Relaxed structures: P212121 BaSiO3(001) on I-42d AgGaSe2(101)

3 cells of BaSiO3(001) on 2 of AgGaSe2(101), with [1-10] along [11-1]; the film is strained by +2.1% and −4.4% in the plane and +1.5% along its normal. The learned potential PET-MAD placed the film on the substrate, for up to three pairs of terminations. DFT then relaxed up to 6 Å on each side of the interface, with the rest of the substrate held and the rest of the film rigid, and the same atoms of each slab alone.

The interface (20 Ag, 18 Ba, 20 Ga, 54 O, 40 Se and 18 Si atoms), relaxed in r2SCAN+rVV10:
170
Lattice="-2.9908 6.2408 0 -8.9723 -6.2408 0 0 0 57.6" pbc="T T F"
Se -8.079 0.16 6.988
Se -2.098 0.16 6.988
Ag -6.172 -1.287 7.534
Ag -3.182 4.954 7.534
Ag -9.279 -4.776 8.322
Ag -6.289 1.465 8.322
Se -10.332 -2.358 8.815
Se -4.35 -2.357 8.815
Ga -8.891 -0.385 9.15
Ga -2.909 -0.385 9.15
Se -7.261 -4.753 9.923
Se -4.271 1.488 9.923
Ga -5.976 -2.797 10.565
Ga -2.985 3.444 10.565
Se -7.48 -0.981 11.049
Se -1.499 -0.981 11.049
Ag -8.972 -5.225 11.87
Ag -5.981 1.016 11.87
Se -7.661 2.934 12.526
Se -1.679 2.934 12.526
Ag -8.972 -1.388 13.182
Ag -2.991 -1.388 13.182
Se -10.468 0.619 14
Se -4.486 0.619 14
Ga -5.981 -3.792 14.495
Ga -2.991 2.449 14.495
Se -7.293 -1.873 15.151
Se -4.302 4.367 15.151
Ga -8.972 -6.196 15.807
Ga -5.981 0.045 15.807
Se -7.477 1.875 16.302
Se -1.495 1.875 16.302
Ag -8.972 -2.359 17.119
Ag -5.981 3.882 17.119
Se -10.652 -0.44 17.776
Se -4.67 -0.44 17.776
Ag -8.972 1.478 18.432
Ag -2.991 1.478 18.432
Se -7.477 -2.756 19.25
Se -4.486 3.485 19.25
Ga -5.982 -0.925 19.744
Ga -2.991 5.315 19.744
Se -7.293 0.993 20.401
Se -1.311 0.993 20.401
Ga -8.972 -3.329 21.057
Ga -5.981 2.912 21.057
Se -10.468 -1.499 21.552
Se -4.486 -1.499 21.552
Ag -8.972 0.508 22.37
Ag -2.991 0.508 22.37
Se -7.661 -3.814 23.026
Se -4.67 2.426 23.026
Ag -5.981 -1.896 23.682
Ag -2.991 4.345 23.682
Se -7.477 0.111 24.5
Se -1.495 0.111 24.5
Ga -8.972 -4.3 24.994
Ga -5.981 1.941 24.994
Se -10.284 -2.381 25.651
Se -4.302 -2.381 25.651
Ga -8.972 -0.463 26.307
Ga -2.991 -0.463 26.307
Se -7.477 -4.873 26.802
Se -4.486 1.368 26.802
Ag -5.79 -2.972 27.833
Ag -2.851 3.29 27.776
Se -1.738 -1.08 28.239
Se -7.647 -1.015 28.199
Ag -8.719 -5.739 28.931
Ag -5.92 0.824 28.929
Se -10.114 -3.513 29.72
Se -7.398 2.719 30.036
Ga -3.079 -1.479 30.228
Ga -8.921 -1.437 30.205
Ga -3.305 2.524 30.588
Se -4.319 0.454 30.998
Se -10.37 0.239 31.17
Se -7.02 -1.789 31.574
Se -4.228 4.351 31.702
Ga -6.188 -3.997 31.754
O -8.852 1.928 33.604
O -10.672 -2.391 33.906
O -3.64 -0.228 33.986
Ba -1.325 1.164 34.046
Ba -6.082 3.357 34.247
Ba -8.246 -0.95 34.298
O -6.116 0.83 34.823
O -8.123 -3.403 34.884
O -4.028 5.026 34.949
Si -6.804 -4.27 34.951
Si -4.808 -0.069 35.038
Si -2.756 4.063 35.059
O -10.307 0.439 35.347
O -5.442 -1.59 35.381
O -3.467 2.579 35.43
O -5.893 -3.918 36.283
O -10.97 -1.784 36.513
O -4.15 0.334 36.539
Si -5.242 -2.458 36.783
Si -10.222 -0.336 36.842
Si -3.299 1.733 36.854
O -1.748 1.379 37.011
O -6.674 3.5 37.012
O -8.68 -0.664 37.106
Ba -8.657 -3.295 37.699
Ba -6.615 0.865 37.719
Ba -4.607 5.05 37.708
O -6.079 -1.892 38.017
O -11.017 0.381 38.021
O -4.032 2.43 38.091
O -9.48 -2.717 40.116
O -2.502 -0.637 40.116
O -7.486 1.443 40.116
Ba -5.063 -2.095 40.448
Ba -10.048 -0.015 40.448
Ba -3.07 2.066 40.448
O -7.171 -3.781 41.117
O -5.178 0.38 41.117
O -3.184 4.54 41.117
Si -8.46 -2.866 41.332
Si -1.481 -0.786 41.332
Si -6.466 1.294 41.332
O -7.85 -1.358 41.717
O -0.872 0.723 41.717
O -5.856 2.803 41.717
O -9.211 -3.266 42.767
O -2.232 -1.186 42.767
O -7.217 0.894 42.767
Si -7.989 -0.531 43.159
Si -1.011 1.549 43.159
Si -5.995 3.629 43.159
O -4.542 -2.258 43.401
O -9.527 -0.178 43.401
O -2.548 1.903 43.401
Ba -6.625 -3.825 44.014
Ba -4.631 0.336 44.014
Ba -2.637 4.497 44.014
O -9.198 -5.37 44.372
O -7.204 -1.209 44.372
O -5.21 2.951 44.372
O -10.777 -2.246 46.423
O -3.799 -0.166 46.423
O -8.783 1.914 46.423
Ba -8.202 -0.857 46.785
Ba -1.224 1.223 46.785
Ba -6.208 3.304 46.785
O -8.107 -3.335 47.532
O -6.113 0.826 47.532
O -4.119 4.986 47.532
Si -6.791 -4.242 47.664
Si -4.797 -0.081 47.664
Si -2.803 4.079 47.664
O -5.387 -1.605 47.992
O -10.372 0.475 47.992
O -3.393 2.556 47.992
O -6.018 -3.855 49.088
O -11.002 -1.774 49.088
O -4.024 0.306 49.088
Si -5.283 -2.39 49.482
Si -10.268 -0.31 49.482
Si -3.289 1.77 49.482
O -8.72 -0.647 49.705
O -1.742 1.434 49.705
O -6.727 3.514 49.705
Ba -8.615 -3.279 50.29
Ba -6.621 0.882 50.29
Ba -4.627 5.042 50.29
O -6.143 -1.688 50.608
O -11.128 0.393 50.608
O -4.15 2.473 50.608

The strained slab of P212121 BaSiO3(001) alone (18 Ba, 54 O and 18 Si atoms), relaxed in r2SCAN+rVV10:
90
Lattice="-2.9908 6.2408 0 -8.9723 -6.2408 0 0 0 30.24" pbc="T T F"
O -10.71 -2.315 6.74
O -3.731 -0.235 6.74
O -8.716 1.845 6.74
Ba -8.262 -0.858 7.082
Ba -1.284 1.223 7.082
Ba -6.269 3.303 7.082
O -8.119 -3.339 7.695
O -6.125 0.822 7.696
O -4.131 4.983 7.695
Si -6.81 -4.238 7.88
Si -4.816 -0.077 7.88
Si -2.823 4.083 7.88
O -5.464 -1.588 8.264
O -10.449 0.492 8.264
O -3.471 2.573 8.264
O -6.105 -3.84 9.357
O -11.09 -1.759 9.357
O -4.111 0.32 9.357
Si -5.299 -2.423 9.697
Si -10.283 -0.343 9.697
Si -3.305 1.737 9.697
O -8.724 -0.694 9.846
O -1.745 1.387 9.846
O -6.73 3.467 9.847
Ba -8.653 -3.296 10.573
Ba -6.659 0.864 10.573
Ba -4.665 5.025 10.573
O -6.034 -1.744 10.939
O -11.019 0.336 10.939
O -4.04 2.416 10.939
O -9.486 -2.734 12.999
O -2.508 -0.654 12.999
O -7.493 1.426 12.999
Ba -5.07 -2.112 13.332
Ba -10.054 -0.032 13.332
Ba -3.076 2.048 13.332
O -7.178 -3.798 14
O -5.184 0.362 14
O -3.19 4.523 14
Si -8.466 -2.884 14.216
Si -1.488 -0.803 14.216
Si -6.472 1.277 14.216
O -7.856 -1.375 14.601
O -0.878 0.705 14.601
O -5.863 2.785 14.601
O -9.217 -3.284 15.651
O -2.239 -1.203 15.651
O -7.224 0.877 15.651
Si -7.996 -0.549 16.043
Si -1.017 1.531 16.043
Si -6.002 3.612 16.043
O -4.548 -2.276 16.284
O -9.533 -0.195 16.284
O -2.555 1.885 16.284
Ba -6.631 -3.842 16.898
Ba -4.638 0.319 16.898
Ba -2.644 4.479 16.898
O -9.204 -5.387 17.256
O -7.211 -1.227 17.256
O -5.217 2.934 17.256
O -10.784 -2.264 19.307
O -3.805 -0.184 19.307
O -8.79 1.897 19.307
Ba -8.208 -0.875 19.669
Ba -1.23 1.206 19.669
Ba -6.215 3.286 19.669
O -8.113 -3.352 20.416
O -6.119 0.808 20.416
O -4.125 4.969 20.416
Si -6.797 -4.259 20.548
Si -4.803 -0.099 20.548
Si -2.809 4.062 20.548
O -5.393 -1.622 20.876
O -10.378 0.458 20.876
O -3.4 2.538 20.876
O -6.024 -3.872 21.972
O -11.009 -1.792 21.972
O -4.03 0.288 21.972
Si -5.29 -2.408 22.366
Si -10.274 -0.328 22.366
Si -3.296 1.753 22.366
O -8.727 -0.664 22.588
O -1.748 1.416 22.588
O -6.733 3.496 22.588
Ba -8.621 -3.296 23.174
Ba -6.628 0.864 23.174
Ba -4.634 5.025 23.174
O -6.15 -1.705 23.491
O -11.134 0.375 23.491
O -4.156 2.455 23.491

The interface (20 Ag, 18 Ba, 20 Ga, 54 O, 40 Se and 18 Si atoms), relaxed in r2SCAN+rVV10:
170
Lattice="-2.9908 6.2408 0 -8.9723 -6.2408 0 0 0 57.6" pbc="T T F"
Se -10.371 -2.275 6.947
Se -4.39 -2.275 6.947
Se -7.354 -4.644 7.767
Se -4.364 1.597 7.767
Ga -9.325 -0.515 8.036
Ga -3.344 -0.515 8.036
Ga -5.98 -2.857 8.621
Ga -2.99 3.384 8.621
Se -7.338 -0.884 9.251
Se -1.356 -0.884 9.251
Ag -8.812 -5.023 9.922
Ag -5.821 1.218 9.922
Se -7.69 2.935 10.641
Se -1.709 2.935 10.641
Ag -8.972 -1.395 11.261
Ag -2.991 -1.395 11.261
Se -10.468 0.619 12.117
Se -4.486 0.619 12.117
Ga -5.981 -3.792 12.611
Ga -2.991 2.449 12.611
Se -7.293 -1.873 13.268
Se -4.302 4.367 13.268
Ga -8.972 -6.196 13.924
Ga -5.981 0.045 13.924
Se -7.477 1.875 14.419
Se -1.495 1.875 14.419
Ag -8.972 -2.359 15.236
Ag -5.981 3.882 15.236
Se -10.652 -0.44 15.893
Se -4.67 -0.44 15.893
Ag -8.972 1.478 16.549
Ag -2.991 1.478 16.549
Se -7.477 -2.756 17.366
Se -4.486 3.485 17.366
Ga -5.982 -0.925 17.861
Ga -2.991 5.315 17.861
Se -7.293 0.993 18.518
Se -1.311 0.993 18.518
Ga -8.972 -3.329 19.174
Ga -5.981 2.912 19.174
Se -10.468 -1.499 19.669
Se -4.486 -1.499 19.669
Ag -8.972 0.508 20.486
Ag -2.991 0.508 20.486
Se -7.661 -3.814 21.143
Se -4.67 2.426 21.143
Ag -5.981 -1.896 21.799
Ag -2.991 4.345 21.799
Se -7.477 0.111 22.617
Se -1.495 0.111 22.617
Ga -8.972 -4.3 23.111
Ga -5.981 1.941 23.111
Se -10.284 -2.381 23.767
Se -4.302 -2.381 23.767
Ga -8.972 -0.463 24.424
Ga -2.991 -0.463 24.424
Se -7.477 -4.873 24.919
Se -4.486 1.368 24.919
Ag -5.981 -2.866 25.736
Ag -2.991 3.374 25.736
Se -7.661 -0.948 26.392
Se -1.679 -0.948 26.392
Ag -8.821 -5.42 27.144
Ag -5.796 0.788 27.13
Se -7.336 2.889 27.704
Se -1.432 2.86 27.785
Ga -3.009 -1.463 28.342
Ga -8.917 -1.573 28.366
Se -10.117 0.397 29.091
Se -4.347 0.352 29.242
Ga -5.72 -3.893 29.561
Ga -2.938 2.333 29.599
Se -4.392 4.233 30.039
Se -7.278 -2.093 30.104
Ag -0.362 0.371 30.415
Ag -5.977 -0.088 31.418
Se -7.748 1.804 31.623
Se -1.907 1.999 31.679
Ag -8.362 -3.545 31.854
Ag -5.688 3.187 32.05
O -6.181 -0.414 33.84
O -4.315 3.762 33.789
O -8.165 -4.477 33.882
Ba -10.652 -1.039 34.069
Ba -3.684 1.016 34.229
Ba -5.665 -3.113 34.328
O -8.57 0.605 34.896
O -3.594 -1.424 34.967
Si -7.243 -0.271 35.026
O -1.569 2.784 34.954
Si -9.241 -4.376 35.061
Si -5.283 3.899 35.053
O -7.838 -1.79 35.434
O -0.869 0.326 35.361
O -5.876 2.383 35.438
O -4.449 4.286 36.442
O -8.469 -4.038 36.507
O -6.479 0.119 36.471
Si -3.676 5.724 36.795
Si -7.718 -2.595 36.892
O -11.093 -0.855 36.937
Si -5.711 1.541 36.868
O -4.157 1.221 37.074
O -6.171 -2.917 37.15
Ba -9.078 0.692 37.726
Ba -2.082 2.795 37.733
Ba -4.059 -1.385 37.765
O -1.44 0.141 38.038
O -8.526 -1.93 38.094
O -6.491 2.211 38.087
O -4.944 -0.806 40.147
O -9.929 1.274 40.147
O -2.951 3.355 40.147
Ba -7.506 -2.264 40.48
Ba -0.528 -0.184 40.48
Ba -5.512 1.897 40.48
O -9.614 -3.95 41.148
O -7.62 0.211 41.148
O -5.627 4.371 41.148
Si -3.924 -0.955 41.364
Si -8.909 1.125 41.364
Si -1.93 3.206 41.364
O -5.308 -3.607 41.749
O -10.293 -1.527 41.749
O -3.314 0.554 41.749
O -4.675 -1.355 42.799
O -9.66 0.725 42.799
O -2.682 2.805 42.799
Si -5.448 -2.781 43.191
Si -10.432 -0.7 43.191
Si -3.454 1.38 43.191
O -6.985 -2.427 43.432
O -4.991 1.733 43.432
O -2.997 5.894 43.432
Ba -9.068 -3.994 44.046
Ba -7.074 0.167 44.046
Ba -5.08 4.327 44.046
O -9.647 -1.378 44.404
O -2.668 0.702 44.404
O -7.653 2.782 44.404
O -8.236 -4.496 46.455
O -6.242 -0.335 46.455
O -4.248 3.825 46.455
Ba -5.66 -3.107 46.816
Ba -10.645 -1.026 46.816
Ba -3.666 1.054 46.816
O -3.571 -1.424 47.564
O -8.556 0.657 47.564
O -1.577 2.737 47.564
Si -9.234 -4.411 47.696
Si -7.24 -0.25 47.696
Si -5.246 3.91 47.696
O -7.83 -1.774 48.024
O -0.851 0.306 48.024
O -5.836 2.387 48.024
O -8.46 -4.024 49.12
O -6.467 0.137 49.12
O -4.473 4.297 49.12
Si -7.726 -2.559 49.514
Si -0.748 -0.479 49.514
Si -5.732 1.601 49.514
O -6.178 -2.896 49.736
O -11.163 -0.816 49.736
O -4.185 1.264 49.736
Ba -4.079 -1.368 50.322
Ba -9.064 0.712 50.322
Ba -2.086 2.793 50.322
O -8.586 -1.857 50.639
O -1.608 0.223 50.639
O -6.592 2.304 50.639
